Relaxed structures: MnFeBr4

In MnFeBr4, one Br atom in 16 (next to 3 Mn) was replaced by Cl or Se. All runs used one cell of 24 atoms, in which the atoms and the lattice relaxed.

Cl substituting for Br (next to 3 Mn) in MnFeBr4 (R-3m), 1 in 16, spin-polarized, relaxed in r2SCAN+rVV10:
{"group": "R3m", "cell": {"a": 7.539, "c": 37.358}, "sites": [["Br", "3a", 0, 0, 0.2054], ["Br", "3a", 0, 0, 0.6264], ["Br", "3a", 0, 0, 0.7943], ["Br", "9b", 0.0001, 0.5001, 0.6258], ["Br", "9b", 0.1668, 0.3336, 0.5392], ["Br", "9b", 0.1669, 0.3337, 0.7084], ["Br", "9b", 0.1669, 0.3337, 0.1271], ["Cl", "3a", 0, 0, 0.3702], ["Fe", "3a", 0, 0, 0.4999], ["Fe", "9b", 0.1667, 0.3334, 0.8331], ["Mn", "3a", 0, 0, 0.0003], ["Mn", "9b", 0.0027, 0.5013, 0.0008]]}

Cl substituting for Br (next to 3 Mn) in MnFeBr4 (R-3m), 1 in 16, spin-polarized, relaxed in rVV10:
{"group": "R3m", "cell": {"a": 7.603, "c": 37.122}, "sites": [["Br", "3a", 0, 0, 0.2065], ["Br", "3a", 0, 0, 0.6257], ["Br", "3a", 0, 0, 0.7933], ["Br", "9b", 0, 0.5, 0.2066], ["Br", "9b", 0, 0.5, 0.625], ["Br", "9b", 0.1669, 0.3338, 0.7093], ["Br", "9b", 0.1671, 0.3343, 0.1263], ["Cl", "3a", 0, 0, 0.3709], ["Fe", "3a", 0, 0, 0.4999], ["Fe", "9b", 0.1669, 0.3338, 0.8331], ["Mn", "3a", 0, 0, 0.0002], ["Mn", "9b", 0.0028, 0.5014, 0.0009]]}

Se substituting for Br (next to 3 Mn) in MnFeBr4 (R-3m), 1 in 16, spin-polarized, relaxed in r2SCAN+rVV10:
{"group": "R3m", "cell": {"a": 7.514, "c": 37.502}, "sites": [["Br", "3a", 0, 0, 0.2057], ["Br", "3a", 0, 0, 0.371], ["Br", "3a", 0, 0, 0.7946], ["Br", "9b", 0.0016, 0.5008, 0.6256], ["Br", "9b", 0.1668, 0.3337, 0.5395], ["Br", "9b", 0.1669, 0.3338, 0.1276], ["Br", "9b", 0.1675, 0.3349, 0.7088], ["Fe", "3a", 0, 0, 0.5004], ["Fe", "9b", 0.0003, 0.5001, 0.5002], ["Mn", "3a", 0, 0, 0.001], ["Mn", "9b", 0.1732, 0.3464, 0.3318], ["Se", "3a", 0, 0, 0.6271]]}

Se substituting for Br (next to 3 Mn) in MnFeBr4 (R-3m), 1 in 16, spin-polarized, relaxed in rVV10:
{"group": "R3m", "cell": {"a": 7.578, "c": 37.253}, "sites": [["Br", "3a", 0, 0, 0.2065], ["Br", "3a", 0, 0, 0.6286], ["Br", "3a", 0, 0, 0.7931], ["Br", "9b", 0.0004, 0.5002, 0.2066], ["Br", "9b", 0.0013, 0.5006, 0.6239], ["Br", "9b", 0.1668, 0.3337, 0.1263], ["Br", "9b", 0.1673, 0.3347, 0.7085], ["Fe", "3a", 0, 0, 0.4998], ["Fe", "9b", 0.1667, 0.3334, 0.8331], ["Mn", "3a", 0, 0, 0.9991], ["Mn", "9b", 0.0135, 0.5067, 0.0016], ["Se", "3a", 0, 0, 0.373]]}
